Relaxed structures: Ag2MnGeS4

One point defect at a time was put into Ag2MnGeS4: Mn vacancy; Cu interstitial. The perfect cell has 32 atoms. Its lattice was held, and the atoms relaxed.

Ag2MnGeS4 (I-4), spin-polarized, relaxed in r2SCAN:
{"group": "I-4", "cell": {"a": 5.734, "c": 10.739}, "sites": [["Ag", "2a", 0, 0, 0], ["Ag", "2c", 0, 0.5, 0.25], ["Ge", "2d", 0, 0.5, 0.75], ["Mn", "2b", 0, 0, 0.5], ["S", "8g", 0.2146, 0.2652, 0.63]]}

Ag2MnGeS4 (I-4), spin-polarized, relaxed in PBEsol:
{"group": "I-4", "cell": {"a": 5.608, "c": 10.733}, "sites": [["Ag", "2a", 0, 0, 0], ["Ag", "2c", 0, 0.5, 0.25], ["Ge", "2d", 0, 0.5, 0.75], ["Mn", "2b", 0, 0, 0.5], ["S", "8g", 0.2187, 0.2591, 0.6278]]}

Ag2MnGeS4 (I-4), spin-polarized, relaxed in r2SCAN+rVV10:
{"group": "I-4", "cell": {"a": 5.706, "c": 10.673}, "sites": [["Ag", "2a", 0, 0, 0], ["Ag", "2c", 0, 0.5, 0.25], ["Ge", "2d", 0, 0.5, 0.75], ["Mn", "2b", 0, 0, 0.5], ["S", "8g", 0.2156, 0.2646, 0.6298]]}

A neutral Mn vacancy in Ag2MnGeS4 (I-4), 32-atom cell, spin-polarized, relaxed in r2SCAN:
{"group": "I-4", "cell": {"a": 8.108, "c": 21.478}, "sites": [["Ag", "4e", 0, 0, 0.2509], ["Ag", "4f", 0, 0.5, 0.5084], ["Ag", "8g", 0.235, 0.2468, 0.6218], ["Ge", "8g", 0.2466, 0.2527, 0.877], ["Mn", "2a", 0, 0, 0], ["Mn", "2c", 0, 0.5, 0.25], ["Mn", "2d", 0, 0.5, 0.75], ["S", "8g", 0.0204, 0.2601, 0.8147], ["S", "8g", 0.0208, 0.7571, 0.0659], ["S", "8g", 0.0279, 0.262, 0.3145], ["S", "8g", 0.0316, 0.7715, 0.5624]]}

A neutral Mn vacancy in Ag2MnGeS4 (I-4), 32-atom cell, spin-polarized, relaxed in PBEsol (doubtful):
{"group": "I-4", "cell": {"a": 7.931, "c": 21.465}, "sites": [["Ag", "4e", 0, 0, 0.2525], ["Ag", "4f", 0, 0.5, 0.5078], ["Ag", "8g", 0.231, 0.2491, 0.6215], ["Ge", "8g", 0.2451, 0.253, 0.8779], ["Mn", "2a", 0, 0, 0], ["Mn", "2c", 0, 0.5, 0.25], ["Mn", "2d", 0, 0.5, 0.75], ["S", "8g", 0.013, 0.7604, 0.0639], ["S", "8g", 0.0159, 0.2612, 0.8127], ["S", "8g", 0.0224, 0.2667, 0.3141], ["S", "8g", 0.0306, 0.7769, 0.5599]]}

A neutral Mn vacancy in Ag2MnGeS4 (I-4), 32-atom cell, spin-polarized, relaxed in r2SCAN+rVV10:
{"group": "I-4", "cell": {"a": 8.069, "c": 21.345}, "sites": [["Ag", "4e", 0, 0, 0.2503], ["Ag", "4f", 0, 0.5, 0.5101], ["Ag", "8g", 0.232, 0.2475, 0.6206], ["Ge", "8g", 0.2478, 0.7482, 0.6223], ["Mn", "2a", 0, 0, 0], ["Mn", "2c", 0, 0.5, 0.25], ["Mn", "2d", 0, 0.5, 0.75], ["S", "8g", 0.0185, 0.7557, 0.0655], ["S", "8g", 0.0206, 0.2605, 0.8152], ["S", "8g", 0.0259, 0.2616, 0.3145], ["S", "8g", 0.0333, 0.7764, 0.5605]]}

A neutral Cu interstitial in Ag2MnGeS4 (I-4), 32-atom cell, spin-polarized, relaxed in r2SCAN:
33
Lattice="5.7335 -5.7335 0 5.7335 5.7335 0 -5.7335 0 10.739" pbc="T T T"
Mn 2.877 -2.857 0.001
Ag 5.741 0.082 0.018
Mn 2.856 2.857 0.001
Ag 5.726 5.651 0.018
S 4.429 -4.083 1.342
S 7.038 -1.651 1.342
S 1.388 -1.64 1.373
S 4.345 1.64 1.373
Ag 8.6 0 2.417
Ag 2.867 0 2.623
Ge 5.734 -2.867 2.689
Ge 5.734 2.867 2.735
S 4.489 -1.534 3.973
S 7.036 1.328 4.015
S 1.245 1.534 3.973
S 4.431 4.405 4.015
Cu 8.6 0 5.164
Ag 2.796 -2.828 5.314
Ag 2.938 2.828 5.314
Mn 5.736 -0.068 5.4
Mn -0.002 0.068 5.4
S 1.5 -1.216 6.751
S -1.564 1.244 6.831
S 4.233 1.216 6.751
S 1.564 4.49 6.831
Ag 0 -2.867 8.02
Ge 2.867 0 8.032
Ag 0 2.867 8.147
Ge -2.867 0 8.187
S 4.075 -1.354 9.331
S 1.659 1.354 9.331
S 1.584 -4.382 9.372
S -1.584 -1.352 9.372

A neutral Cu interstitial in Ag2MnGeS4 (I-4), 32-atom cell, spin-polarized, relaxed in PBEsol:
33
Lattice="5.6078 -5.6078 0 5.6078 5.6078 0 -5.6078 0 10.7327" pbc="T T T"
Ag 5.621 0.049 0.007
Ag 5.595 5.559 0.007
S 4.284 -4.016 1.337
S 1.395 -1.572 1.326
S 6.931 -1.592 1.337
S 4.213 1.572 1.326
Ag 8.412 0 2.503
Ge 5.608 -2.804 2.694
Ag 2.804 0 2.656
Ge 5.608 2.804 2.669
S 4.381 -1.448 3.997
S 6.865 1.329 4.021
S 1.226 1.448 3.997
S 4.351 4.279 4.021
Cu 8.412 0 5.218
Ag 2.766 -2.77 5.322
Ag 2.842 2.77 5.322
Mn 5.643 -0.056 5.391
Mn -0.036 0.056 5.391
S 1.427 -1.21 6.703
S 4.181 1.21 6.703
S -1.485 1.24 6.806
S 1.485 4.368 6.806
Ag 0 -2.804 8.002
Ge 2.804 0 8.006
Ge -2.804 0 8.187
Ag 0 2.804 8.152
S 4.006 -1.347 9.348
S 1.601 1.347 9.348
S 1.527 -4.236 9.387
S -1.527 -1.372 9.387
Mn -2.794 -2.807 10.725
Mn 2.794 -2.801 10.725

A neutral Cu interstitial in Ag2MnGeS4 (I-4), 32-atom cell, spin-polarized, relaxed in r2SCAN+rVV10:
33
Lattice="5.706 -5.706 0 5.706 5.706 0 -5.706 0 10.6727" pbc="T T T"
Mn 8.542 -2.863 -0.001
Mn 2.869 -2.843 -0.001
Ag 5.714 0.096 0.02
Ag 5.698 5.61 0.02
S 4.413 -4.069 1.327
S 6.999 -1.637 1.327
S 1.391 -1.632 1.368
S 4.315 1.632 1.368
Ag 8.559 0 2.382
Ag 2.853 0 2.625
Ge 5.706 -2.853 2.676
Ge 5.706 2.853 2.719
S 4.458 -1.529 3.957
S 6.997 1.313 3.979
S 1.248 1.529 3.957
S 4.415 4.393 3.979
Cu 8.559 0 5.131
Ag 2.77 -2.826 5.281
Ag 2.936 2.826 5.281
Mn 5.713 -0.078 5.37
Mn -0.007 0.078 5.37
S 1.486 -1.213 6.702
S 4.22 1.213 6.702
S -1.556 1.252 6.793
S 1.556 4.454 6.793
Ag 0 -2.853 7.966
Ge 2.853 0 7.977
Ge -2.853 0 8.141
Ag 0 2.853 8.098
S 1.563 -4.361 9.318
S 4.055 -1.352 9.274
S -1.563 -1.345 9.318
S 1.651 1.352 9.274
